Relaxed crystal structures

InCl (Cmcm), relaxed in r2SCAN+rVV10:
{"group": "Cmcm", "cell": {"a": 4.187, "b": 12.122, "c": 4.433}, "sites": [["In", "4c", 0, 0.1075, 0.25], ["Cl", "4c", 0, 0.3395, 0.25]]}

InF (Cmcm), relaxed in r2SCAN+rVV10:
{"group": "Cmcm", "cell": {"a": 3.409, "b": 13.387, "c": 3.615}, "sites": [["In", "4c", 0, 0.1311, 0.25], ["F", "4c", 0, 0.301, 0.25]]}

BaTe (Cmcm), relaxed in r2SCAN+rVV10:
{"group": "Cmcm", "cell": {"a": 4.498, "b": 13.142, "c": 5.426}, "sites": [["Ba", "4c", 0, 0.118, 0.25], ["Te", "4c", 0, 0.3803, 0.25]]}

BaS (Cmcm), relaxed in r2SCAN:
{"group": "Cmcm", "cell": {"a": 4.137, "b": 12.169, "c": 4.892}, "sites": [["Ba", "4c", 0, 0.1207, 0.25], ["S", "4c", 0, 0.3769, 0.25]]}

RaSe (Cmcm), relaxed in r2SCAN+rVV10:
{"group": "Cmcm", "cell": {"a": 4.339, "b": 12.672, "c": 5.257}, "sites": [["Ra", "4c", 0, 0.1182, 0.25], ["Se", "4c", 0, 0.3798, 0.25]]}

CuBr (Cmcm), relaxed in r2SCAN+rVV10:
{"group": "Cmcm", "cell": {"a": 3.775, "b": 12.967, "c": 3.806}, "sites": [["Cu", "4c", 0, 0.2512, 0.25], ["Br", "4c", 0, 0.6246, 0.25]]}

CuI (Cmcm), relaxed in r2SCAN+rVV10:
{"group": "Cmcm", "cell": {"a": 4.022, "b": 14.015, "c": 4.041}, "sites": [["Cu", "4c", 0, 0.2506, 0.25], ["I", "4c", 0, 0.6281, 0.25]]}
